Relaxed structures: Pnma Ni2Si(100) on P3121 Te(10-10)

4 cells of Ni2Si(100) on 4 of Te(10-10), with [010] along [1-21-3]; the film is strained by +3.1% and −0.4% in the plane and −1.2% along its normal. The learned potential PET-MAD placed the film on the substrate, for up to three pairs of terminations. DFT then relaxed up to 6 Å on each side of the interface, with the rest of the substrate held and the rest of the film rigid, and the same atoms of each slab alone.

The strained slab of Pnma Ni2Si(100) alone (80 Ni and 40 Si atoms), relaxed in r2SCAN+rVV10:
120
Lattice="4.4666 5.9503 0 -13.3997 5.9503 0 0 0 25.6" pbc="T T F"
Ni -5.488 2.732 7.256
Ni -3.256 5.707 7.256
Ni -11.072 7.195 7.256
Ni -8.838 10.169 7.256
Ni -1.414 1.847 7.598
Ni 0.819 4.822 7.598
Ni -6.997 6.31 7.598
Ni -4.764 9.285 7.598
Si -5.206 4.877 8.027
Si -13.022 6.364 8.027
Si -2.972 7.852 8.027
Si -10.789 9.34 8.027
Si -1.254 4.107 8.182
Si -9.071 5.595 8.181
Si 0.979 7.083 8.18
Si -6.838 8.57 8.179
Ni -3.368 3.409 8.332
Ni -1.135 6.384 8.332
Ni -8.951 7.872 8.332
Ni -6.718 10.847 8.332
Ni 0.579 2.629 8.764
Ni -7.238 4.117 8.764
Ni 2.812 5.604 8.764
Ni -5.005 7.092 8.764
Ni -5.332 2.571 9.561
Ni -3.099 5.546 9.561
Ni -10.915 7.033 9.561
Ni -8.682 10.009 9.561
Ni -1.875 2.237 9.93
Ni 0.358 5.212 9.93
Ni -7.458 6.7 9.93
Ni -5.225 9.674 9.93
Ni 0.11 0.628 10.41
Ni 2.343 3.604 10.411
Ni -5.474 5.091 10.41
Ni -3.24 8.066 10.41
Si -3.652 3.627 10.695
Si -11.469 5.114 10.695
Si -1.419 6.602 10.695
Si -9.236 8.09 10.695
Si 0.213 2.915 10.992
Si -7.604 4.403 10.992
Si 2.446 5.891 10.992
Si -5.37 7.378 10.992
Ni -1.574 4.363 11.346
Ni -9.39 5.851 11.346
Ni 0.66 7.338 11.346
Ni -7.157 8.826 11.346
Ni -5.812 3.003 11.892
Ni -3.579 5.978 11.892
Ni -11.395 7.466 11.892
Ni -9.162 10.441 11.892
Ni -1.361 1.777 12.315
Ni 0.872 4.753 12.315
Ni -6.945 6.24 12.315
Ni -4.711 9.215 12.315
Ni -3.35 3.386 12.969
Ni -1.117 6.361 12.969
Ni -8.933 7.849 12.969
Ni -6.7 10.824 12.969
Si -5.168 4.844 13.114
Si -12.985 6.332 13.114
Si -2.935 7.82 13.114
Si -10.752 9.307 13.114
Si -1.259 4.101 13.563
Si -9.076 5.589 13.563
Si 0.974 7.076 13.563
Si -6.842 8.564 13.563
Ni 0.561 2.641 13.713
Ni -7.256 4.129 13.713
Ni 2.794 5.617 13.713
Ni -5.023 7.104 13.713
Ni -5.332 2.568 14.301
Ni -3.099 5.544 14.301
Ni -10.915 7.031 14.301
Ni -8.682 10.006 14.301
Ni -1.802 2.181 14.738
Ni 0.431 5.157 14.738
Ni -7.385 6.644 14.738
Ni -5.152 9.619 14.738
Ni 0.098 0.637 15.402
Ni 2.332 3.612 15.402
Ni -5.485 5.1 15.402
Ni -3.252 8.075 15.402
Si -3.671 3.636 15.484
Si -11.487 5.124 15.484
Si -1.438 6.611 15.484
Si -9.254 8.099 15.484
Si 0.251 2.88 16.013
Si -7.566 4.367 16.013
Ni -1.572 4.36 15.995
Ni -9.388 5.848 15.995
Si 2.484 5.855 16.013
Si -5.333 7.342 16.013
Ni 0.662 7.335 15.995
Ni -7.155 8.823 15.995
Ni -5.693 2.889 16.773
Ni -3.459 5.864 16.773
Ni -11.276 7.351 16.773
Ni -9.043 10.327 16.773
Ni -1.514 1.89 17.208
Ni 0.719 4.865 17.208
Ni -7.097 6.353 17.208
Ni -4.864 9.328 17.208
Ni -3.392 3.404 17.726
Ni -1.158 6.379 17.726
Ni -8.975 7.866 17.726
Ni -6.741 10.842 17.726
Si -5.218 4.886 17.856
Si -13.035 6.374 17.856
Si -2.985 7.861 17.856
Si -10.802 9.349 17.856
Si -1.252 4.072 18.231
Si -9.068 5.559 18.231
Si 0.982 7.047 18.231
Si -6.835 8.534 18.231
Ni 0.542 2.639 18.309
Ni -7.275 4.126 18.309
Ni 2.775 5.614 18.309
Ni -5.041 7.101 18.309

The interface (80 Ni, 40 Si and 72 Te atoms), relaxed in r2SCAN+rVV10:
192
Lattice="4.4666 5.9503 0 -13.3997 5.9503 0 0 0 48" pbc="T T F"
Te -10.651 5.838 6.918
Te -6.185 5.838 6.918
Te -1.718 5.838 6.918
Te 2.749 5.838 6.918
Te -3.398 1.902 7.831
Te 1.069 1.902 7.831
Te -7.864 7.852 7.831
Te -3.398 7.852 7.831
Te -6.116 3.876 8.943
Te -1.65 3.876 8.943
Te 2.817 3.876 8.943
Te -6.116 9.826 8.943
Te -12.827 5.936 10.839
Te -8.361 5.936 10.839
Te -3.894 5.936 10.839
Te 0.573 5.936 10.839
Te -1.185 1.983 11.852
Te -10.118 7.934 11.852
Te -5.651 7.934 11.852
Te -1.185 7.934 11.852
Te -8.341 3.967 12.878
Te -3.874 3.967 12.878
Te 0.592 3.967 12.878
Te -8.341 9.917 12.878
Te -10.574 5.95 14.694
Te -6.107 5.95 14.694
Te -1.641 5.95 14.694
Te 2.826 5.95 14.694
Te -3.418 1.983 15.72
Te 1.048 1.983 15.72
Te -7.885 7.934 15.72
Te -3.418 7.934 15.72
Te -6.107 3.967 16.746
Te -1.641 3.967 16.746
Te 2.826 3.967 16.746
Te -6.107 9.917 16.746
Te -12.807 5.95 18.562
Te -8.341 5.95 18.562
Te -3.874 5.95 18.562
Te 0.592 5.95 18.562
Te -1.185 1.983 19.588
Te -10.118 7.934 19.588
Te -5.651 7.934 19.588
Te -1.185 7.934 19.588
Te -8.341 3.967 20.614
Te -3.874 3.967 20.614
Te 0.592 3.967 20.614
Te -8.341 9.917 20.614
Te -10.574 5.95 22.43
Te -6.107 5.95 22.43
Te -1.641 5.95 22.43
Te 2.826 5.95 22.43
Te -3.418 1.983 23.457
Te 1.048 1.983 23.457
Te -7.885 7.934 23.457
Te -3.418 7.934 23.457
Te -6.046 4.006 24.461
Te -1.695 3.985 24.51
Te 2.767 3.997 24.49
Te -6.16 9.986 24.497
Te -4.032 6.131 26.079
Te 0.434 5.805 26.326
Te -8.109 6.087 26.29
Te 0.275 0.552 26.68
Te -5.574 7.932 27.663
Te -7.746 3.9 27.991
Te -9.383 8.044 28.065
Te -1.491 6.763 28.224
Te -1.628 1.91 28.315
Te -4.205 4.033 28.318
Te -6.981 10.973 28.317
Te 1.441 4.271 28.594
Ni -2.328 4.946 29.739
Ni -10.122 6.453 29.8
Ni -7.934 9.227 29.758
Ni -0.006 7.886 29.874
Ni -0.282 3.142 30.114
Ni 2.07 6.209 30.129
Ni -5.808 7.665 30.189
Ni -8.052 4.678 30.335
Si -6.246 3.282 30.636
Si -0.155 5.53 30.552
Si -4.046 6.282 30.581
Si -7.937 6.953 30.648
Si -11.873 7.729 30.616
Si -9.618 10.674 30.59
Si -5.635 9.842 30.926
Si -2.336 2.479 31.029
Ni -11.921 5.376 31.083
Ni -4.105 4.002 31.155
Ni -1.898 6.935 31.216
Ni -9.769 8.435 31.236
Ni -0.483 1.017 31.625
Ni 1.591 4.122 31.568
Ni -6.08 5.549 31.638
Ni -3.822 8.452 31.645
Ni -1.52 4.35 32.077
Ni -9.444 5.812 32.107
Ni 0.599 7.097 32.129
Ni -7.251 8.686 32.104
Ni -5.801 2.892 32.819
Ni -3.602 5.867 32.796
Ni -11.431 7.308 32.803
Ni -9.158 10.329 32.793
Si 0.179 2.868 32.897
Si -7.656 4.379 32.874
Si 2.415 5.82 32.918
Si -5.43 7.346 32.908
Si -3.706 3.614 33.34
Si -7.05 11.013 33.306
Si -1.479 6.571 33.382
Si -9.299 8.043 33.381
Ni -1.926 2.153 33.479
Ni -7.511 6.602 33.538
Ni -5.271 9.581 33.495
Ni 0.316 5.104 33.586
Ni 2.272 3.529 34.042
Ni 0.021 0.56 34.085
Ni -5.562 5.035 34.082
Ni -3.314 8.002 34.078
Ni -2.087 4.68 34.539
Ni 0.17 7.68 34.543
Ni -7.661 9.164 34.546
Ni -9.916 6.161 34.551
Ni -0.141 3.112 35.182
Ni -7.958 4.6 35.182
Ni 2.092 6.088 35.182
Ni -5.725 7.575 35.182
Si -6.14 3.142 35.327
Si -3.906 6.117 35.327
Si -11.723 7.604 35.327
Si -9.489 10.58 35.327
Si -2.232 2.397 35.776
Si 0.001 5.372 35.776
Si -7.816 6.86 35.776
Si -5.582 9.835 35.776
Ni -4.049 3.859 35.919
Ni -11.866 5.347 35.919
Ni -1.816 6.834 35.919
Ni -9.633 8.322 35.919
Ni -0.395 0.957 36.492
Ni 1.838 3.932 36.492
Ni -5.978 5.419 36.492
Ni -3.745 8.395 36.492
Ni -1.687 4.314 36.973
Ni -9.504 5.801 36.973
Ni 0.546 7.289 36.973
Ni -7.27 8.776 36.973
Ni -5.83 2.891 37.59
Ni -3.597 5.866 37.59
Ni -11.414 7.353 37.59
Ni -9.18 10.328 37.59
Si 0.171 2.864 37.658
Si -7.645 4.352 37.658
Si 2.404 5.839 37.658
Si -5.412 7.327 37.658
Si -3.748 3.627 38.224
Si -1.514 6.602 38.224
Si -9.331 8.089 38.224
Si -7.098 11.065 38.224
Ni -1.942 2.152 38.254
Ni 0.292 5.127 38.254
Ni -7.525 6.615 38.254
Ni -5.292 9.59 38.254
Ni -0.004 0.595 38.873
Ni 2.229 3.57 38.873
Ni -5.587 5.058 38.873
Ni -3.354 8.033 38.873
Ni -2.061 4.686 39.447
Ni -9.877 6.173 39.447
Ni 0.173 7.661 39.447
Ni -7.644 9.148 39.447
Ni -0.188 3.152 39.875
Ni -8.004 4.64 39.875
Ni 2.046 6.127 39.875
Ni -5.771 7.615 39.875
Si -6.242 3.233 40.411
Si -4.009 6.209 40.411
Si -11.825 7.696 40.411
Si -9.592 10.671 40.411
Si -2.289 2.455 40.529
Ni -4.101 3.924 40.543
Ni -11.917 5.411 40.543
Si -0.056 5.43 40.529
Si -7.872 6.918 40.529
Ni -1.867 6.899 40.543
Ni -9.684 8.386 40.543
Si -5.639 9.893 40.529
Ni -0.519 1.045 41.141
Ni 1.715 4.021 41.141
Ni -6.102 5.508 41.141
Ni -3.869 8.483 41.141

The strained slab of Pnma Ni2Si(100) alone (80 Ni and 40 Si atoms), relaxed in r2SCAN+rVV10:
120
Lattice="4.4666 5.9503 0 -13.3997 5.9503 0 0 0 25.6" pbc="T T F"
Ni -2.193 4.764 7.163
Ni -10.01 6.251 7.163
Ni 0.039 7.737 7.162
Ni -7.777 9.225 7.163
Si -2.334 2.498 7.799
Si -6.179 3.171 7.764
Ni -0.177 3.172 7.798
Ni -7.993 4.661 7.798
Si -0.099 5.472 7.802
Si -3.946 6.147 7.764
Ni 2.057 6.149 7.798
Si -7.917 6.96 7.801
Si -11.762 7.634 7.764
Ni -5.76 7.636 7.798
Si -5.683 9.935 7.8
Si -9.529 10.609 7.764
Ni -4.1 3.898 8.419
Ni -11.916 5.386 8.419
Ni -1.866 6.873 8.42
Ni -9.683 8.361 8.42
Ni -0.384 0.976 8.883
Ni 1.848 3.952 8.882
Ni -5.968 5.439 8.883
Ni -3.735 8.414 8.883
Ni -1.656 4.299 9.443
Ni -9.473 5.786 9.443
Ni 0.578 7.275 9.443
Ni -7.239 8.762 9.443
Ni -5.845 2.903 10.043
Ni -3.612 5.878 10.043
Ni -11.429 7.365 10.043
Ni -9.196 10.341 10.043
Si 0.154 2.893 10.116
Si -7.663 4.381 10.116
Si 2.387 5.869 10.116
Si -5.43 7.356 10.116
Si -3.708 3.595 10.601
Si -1.475 6.57 10.602
Si -9.291 8.058 10.602
Si -7.058 11.033 10.602
Ni -1.911 2.142 10.786
Ni 0.322 5.118 10.785
Ni -7.494 6.605 10.785
Ni -5.261 9.58 10.785
Ni 0.026 0.569 11.338
Ni 2.259 3.544 11.338
Ni -5.557 5.032 11.338
Ni -3.324 8.007 11.338
Ni -2.099 4.712 11.832
Ni -9.915 6.2 11.832
Ni 0.135 7.688 11.832
Ni -7.682 9.175 11.832
Ni -0.142 3.119 12.436
Ni -7.959 4.607 12.436
Ni 2.091 6.095 12.436
Ni -5.725 7.582 12.436
Si -6.14 3.149 12.582
Si -3.907 6.124 12.582
Si -11.724 7.611 12.582
Si -9.49 10.586 12.582
Si -2.233 2.404 13.031
Si 0 5.379 13.031
Si -7.816 6.867 13.031
Si -5.583 9.842 13.031
Ni -4.05 3.866 13.174
Ni -11.867 5.354 13.174
Ni -1.817 6.841 13.174
Ni -9.633 8.329 13.174
Ni -0.396 0.964 13.747
Ni 1.837 3.939 13.747
Ni -5.979 5.426 13.747
Ni -3.746 8.401 13.747
Ni -1.688 4.32 14.227
Ni -9.505 5.808 14.227
Ni 0.545 7.296 14.227
Ni -7.271 8.783 14.227
Ni -5.831 2.897 14.845
Ni -3.598 5.873 14.845
Ni -11.414 7.36 14.845
Ni -9.181 10.335 14.845
Si 0.17 2.871 14.913
Si -7.646 4.359 14.913
Si 2.404 5.846 14.913
Si -5.413 7.334 14.913
Ni -1.943 2.159 15.508
Si -3.748 3.634 15.479
Ni 0.291 5.134 15.508
Ni -7.526 6.622 15.508
Si -1.515 6.609 15.479
Si -9.332 8.096 15.479
Ni -5.292 9.597 15.508
Si -7.098 11.072 15.479
Ni -0.005 0.602 16.127
Ni 2.229 3.577 16.127
Ni -5.588 5.065 16.127
Ni -3.355 8.04 16.127
Ni -2.062 4.693 16.701
Ni -9.878 6.18 16.701
Ni 0.172 7.668 16.701
Ni -7.645 9.155 16.701
Ni -0.188 3.159 17.13
Ni -8.005 4.647 17.13
Ni 2.045 6.134 17.13
Ni -5.771 7.622 17.13
Si -6.243 3.24 17.666
Si -4.01 6.216 17.666
Si -11.826 7.703 17.666
Si -9.593 10.678 17.666
Si -2.29 2.462 17.783
Ni -4.101 3.931 17.797
Ni -11.918 5.418 17.797
Si -0.057 5.437 17.783
Si -7.873 6.925 17.783
Ni -1.868 6.906 17.797
Ni -9.684 8.393 17.797
Si -5.64 9.9 17.783
Ni -0.52 1.052 18.395
Ni 1.714 4.028 18.395
Ni -6.103 5.515 18.395
Ni -3.87 8.49 18.395

The interface (80 Ni, 40 Si and 72 Te atoms), relaxed in r2SCAN+rVV10:
192
Lattice="4.4666 5.9503 0 -13.3997 5.9503 0 0 0 48" pbc="T T F"
Te -10.651 5.838 6.825
Te -6.185 5.838 6.825
Te -1.718 5.838 6.825
Te 2.749 5.838 6.825
Te -3.398 1.902 7.737
Te 1.069 1.902 7.737
Te -7.864 7.852 7.737
Te -3.398 7.852 7.737
Te -6.116 3.876 8.849
Te -1.65 3.876 8.849
Te 2.817 3.876 8.849
Te -6.116 9.826 8.849
Te -12.827 5.936 10.745
Te -8.361 5.936 10.745
Te -3.894 5.936 10.745
Te 0.573 5.936 10.745
Te -1.185 1.983 11.759
Te -10.118 7.934 11.759
Te -5.651 7.934 11.759
Te -1.185 7.934 11.759
Te -8.341 3.967 12.785
Te -3.874 3.967 12.785
Te 0.592 3.967 12.785
Te -8.341 9.917 12.785
Te -10.574 5.95 14.601
Te -6.107 5.95 14.601
Te -1.641 5.95 14.601
Te 2.826 5.95 14.601
Te -3.418 1.983 15.627
Te 1.048 1.983 15.627
Te -7.885 7.934 15.627
Te -3.418 7.934 15.627
Te -6.107 3.967 16.653
Te -1.641 3.967 16.653
Te 2.826 3.967 16.653
Te -6.107 9.917 16.653
Te -12.807 5.95 18.469
Te -8.341 5.95 18.469
Te -3.874 5.95 18.469
Te 0.592 5.95 18.469
Te -1.185 1.983 19.495
Te -10.118 7.934 19.495
Te -5.651 7.934 19.495
Te -1.185 7.934 19.495
Te -8.341 3.967 20.521
Te -3.874 3.967 20.521
Te 0.592 3.967 20.521
Te -8.341 9.917 20.521
Te -10.574 5.95 22.337
Te -6.107 5.95 22.337
Te -1.641 5.95 22.337
Te 2.826 5.95 22.337
Te -3.418 1.983 23.363
Te 1.048 1.983 23.363
Te -7.885 7.934 23.363
Te -3.418 7.934 23.363
Te -6.108 4.015 24.361
Te 2.79 4.008 24.362
Te -6.165 9.954 24.377
Te -1.38 4.348 24.574
Te 0.242 6.696 25.644
Te -4.075 5.906 26.152
Te -13.037 6.279 26.389
Te -8.322 6.199 26.638
Te -5.797 7.663 27.523
Te -7.737 3.658 27.754
Te -4.05 3.752 28.126
Te -9.97 8.066 28.123
Te -1.558 1.359 28.258
Te 0.86 4.177 28.262
Te -1.73 6.845 28.314
Te -7.213 10.654 28.269
Ni -0.461 2.867 29.986
Ni 1.783 5.807 29.977
Ni -5.996 7.273 29.998
Ni -8.221 4.269 30.096
Si -2.244 4.317 30.051
Si -10.002 5.691 30.15
Si 0.007 7.284 30.175
Si -7.792 8.667 30.166
Si -0.596 0.594 30.631
Si 1.699 3.515 30.628
Si -6.2 5.075 30.554
Ni -9.907 7.967 30.646
Si -3.969 8.034 30.637
Ni -4.39 3.657 30.666
Ni -7.748 11.019 30.697
Ni -2.165 6.519 30.751
Ni -2.439 2.048 31.282
Ni -0.166 4.99 31.316
Ni -7.996 6.475 31.305
Ni -5.806 9.464 31.313
Ni 1.083 1.63 31.736
Ni 3.315 4.612 31.75
Ni -4.521 6.099 31.75
Ni -6.712 3.124 31.764
Ni -2.538 4.522 32.353
Ni -10.357 6.01 32.38
Ni -0.307 7.503 32.406
Ni -8.134 8.975 32.389
Si -0.732 3.058 32.486
Si -8.539 4.537 32.495
Si 1.519 6.045 32.474
Si -6.304 7.52 32.492
Si -4.647 3.815 32.92
Si -10.239 8.27 32.918
Si -8.001 11.242 32.944
Si -2.423 6.789 32.968
Ni -0.884 0.826 33.14
Ni 1.35 3.789 33.126
Ni -6.461 5.28 33.137
Ni -4.227 8.256 33.145
Ni -2.823 2.404 33.735
Ni -0.595 5.358 33.74
Ni -8.409 6.849 33.733
Ni -6.178 9.834 33.732
Ni -4.039 5.667 34.17
Ni -11.847 7.164 34.171
Ni -1.792 8.659 34.183
Ni -9.617 10.125 34.176
Ni -0.406 2.803 34.776
Ni -8.225 4.292 34.776
Ni 1.826 5.777 34.767
Ni -5.99 7.265 34.777
Si -2.214 4.265 34.948
Si -10.032 5.753 34.947
Si 0.024 7.236 34.948
Si -7.798 8.724 34.946
Si -0.55 0.541 35.398
Si 1.684 3.517 35.398
Si -6.133 5.004 35.398
Si -3.9 7.979 35.398
Ni -4.316 3.542 35.541
Ni -2.083 6.517 35.541
Ni -9.899 8.005 35.541
Ni -7.666 10.98 35.541
Ni -2.373 2.002 36.166
Ni -0.139 4.978 36.166
Ni -7.956 6.465 36.166
Ni -5.722 9.44 36.166
Ni 1.095 1.631 36.577
Ni -6.721 3.118 36.577
Ni 3.329 4.606 36.577
Ni -4.488 6.093 36.577
Ni -2.52 4.514 37.177
Ni -10.337 6.002 37.177
Ni -0.287 7.49 37.177
Ni -8.104 8.977 37.177
Si -0.712 3.058 37.394
Si -8.528 4.545 37.394
Si 1.522 6.033 37.394
Si -6.295 7.52 37.394
Si -4.605 3.783 37.807
Si -2.372 6.758 37.807
Si -10.188 8.246 37.807
Si -7.955 11.221 37.807
Ni -0.845 0.794 38.007
Ni 1.388 3.769 38.007
Ni -6.428 5.256 38.007
Ni -4.195 8.232 38.007
Ni -2.81 2.385 38.562
Ni -0.576 5.36 38.562
Ni -8.393 6.848 38.562
Ni -6.16 9.823 38.562
Ni -4.076 5.722 38.918
Ni -11.892 7.21 38.918
Ni -1.842 8.697 38.918
Ni -9.659 10.185 38.918
Ni -0.39 2.81 39.653
Ni -8.207 4.298 39.653
Ni 1.843 5.785 39.653
Ni -5.974 7.273 39.653
Ni -4.321 3.565 40.18
Si -2.196 4.262 40.206
Si -10.013 5.75 40.206
Ni -2.088 6.541 40.18
Si 0.037 7.237 40.206
Ni -9.905 8.028 40.18
Si -7.78 8.725 40.206
Ni -7.671 11.003 40.18
Si -0.57 0.573 40.361
Si 1.663 3.548 40.361
Si -6.154 5.036 40.361
Si -3.92 8.011 40.361
Ni -2.357 2.008 40.874
Ni -0.124 4.983 40.874
Ni -7.94 6.471 40.874
Ni -5.707 9.446 40.874
Ni -6.49 2.931 41.21
Ni -4.257 5.906 41.21
Ni -12.074 7.394 41.21
Ni -9.84 10.369 41.21

The strained slab of Pnma Ni2Si(100) alone (80 Ni and 40 Si atoms), relaxed in r2SCAN+rVV10:
120
Lattice="4.4666 5.9503 0 -13.3997 5.9503 0 0 0 25.6" pbc="T T F"
Ni -0.498 2.845 7.322
Ni -8.315 4.333 7.322
Si -2.316 4.305 7.339
Si -10.132 5.793 7.339
Ni 1.735 5.82 7.322
Ni -6.081 7.308 7.322
Si -0.083 7.28 7.339
Si -7.899 8.768 7.339
Si -0.66 0.613 7.733
Si 1.573 3.588 7.733
Si -6.243 5.076 7.733
Si -4.01 8.051 7.733
Ni -4.419 3.598 7.829
Ni -2.186 6.573 7.829
Ni -10.002 8.061 7.829
Ni -7.769 11.036 7.829
Ni -2.546 2.084 8.35
Ni -0.313 5.059 8.35
Ni -8.129 6.547 8.35
Ni -5.896 9.522 8.35
Ni 1.113 1.582 8.786
Ni -6.704 3.069 8.786
Ni 3.346 4.557 8.786
Ni -4.47 6.044 8.786
Si -0.752 3.056 9.611
Si -8.569 4.544 9.611
Ni -2.568 4.518 9.59
Ni -10.384 6.005 9.59
Si 1.481 6.031 9.611
Si -6.335 7.519 9.611
Ni -0.334 7.493 9.59
Ni -8.151 8.98 9.59
Si -4.678 3.802 10.069
Si -2.445 6.777 10.069
Si -10.261 8.265 10.069
Si -8.028 11.24 10.069
Ni -0.901 0.81 10.207
Ni 1.332 3.785 10.207
Ni -6.484 5.273 10.207
Ni -4.251 8.248 10.207
Ni -2.813 2.359 10.835
Ni -0.58 5.334 10.835
Ni -8.397 6.821 10.835
Ni -6.163 9.797 10.835
Ni -4.074 5.679 11.27
Ni -11.891 7.166 11.27
Ni -1.841 8.654 11.27
Ni -9.657 10.141 11.27
Ni -0.43 2.802 11.887
Ni -8.246 4.29 11.887
Ni 1.803 5.777 11.887
Ni -6.013 7.265 11.887
Si -2.243 4.262 12.051
Si -10.059 5.75 12.051
Si -0.01 7.237 12.051
Si -7.826 8.725 12.051
Si -0.58 0.544 12.499
Si 1.654 3.519 12.499
Si -6.163 5.006 12.499
Si -3.93 7.982 12.499
Ni -4.346 3.544 12.642
Ni -2.113 6.519 12.642
Ni -9.929 8.007 12.642
Ni -7.696 10.982 12.642
Ni -2.402 2.005 13.267
Ni -0.169 4.98 13.267
Ni -7.986 6.467 13.267
Ni -5.752 9.443 13.267
Ni 1.065 1.633 13.678
Ni -6.751 3.12 13.678
Ni 3.299 4.608 13.678
Ni -4.518 6.096 13.678
Ni -2.55 4.517 14.278
Ni -10.367 6.004 14.278
Ni -0.317 7.492 14.278
Ni -8.134 8.979 14.278
Si -0.742 3.06 14.495
Si -8.558 4.547 14.495
Si 1.492 6.035 14.495
Si -6.325 7.523 14.495
Si -4.635 3.786 14.908
Si -2.402 6.761 14.908
Si -10.218 8.248 14.908
Si -7.985 11.224 14.908
Ni -0.875 0.796 15.108
Ni 1.358 3.771 15.108
Ni -6.458 5.259 15.108
Ni -4.225 8.234 15.108
Ni -2.84 2.388 15.663
Ni -0.606 5.363 15.663
Ni -8.423 6.85 15.663
Ni -6.19 9.825 15.663
Ni -4.106 5.724 16.019
Ni -11.922 7.212 16.019
Ni -1.872 8.7 16.019
Ni -9.689 10.187 16.019
Ni -0.42 2.812 16.754
Ni -8.237 4.3 16.754
Ni 1.813 5.788 16.754
Ni -6.004 7.275 16.754
Ni -4.351 3.568 17.281
Si -2.226 4.264 17.307
Si -10.043 5.752 17.307
Ni -2.118 6.543 17.281
Si 0.007 7.24 17.307
Ni -9.934 8.03 17.281
Si -7.81 8.727 17.307
Ni -7.701 11.006 17.281
Si -0.6 0.575 17.463
Si 1.633 3.55 17.463
Si -6.183 5.038 17.463
Si -3.95 8.013 17.463
Ni -2.387 2.01 17.975
Ni -0.154 4.985 17.975
Ni -7.97 6.473 17.975
Ni -5.737 9.448 17.975
Ni -6.521 2.933 18.311
Ni -4.287 5.908 18.311
Ni -12.104 7.396 18.311
Ni -9.87 10.371 18.311
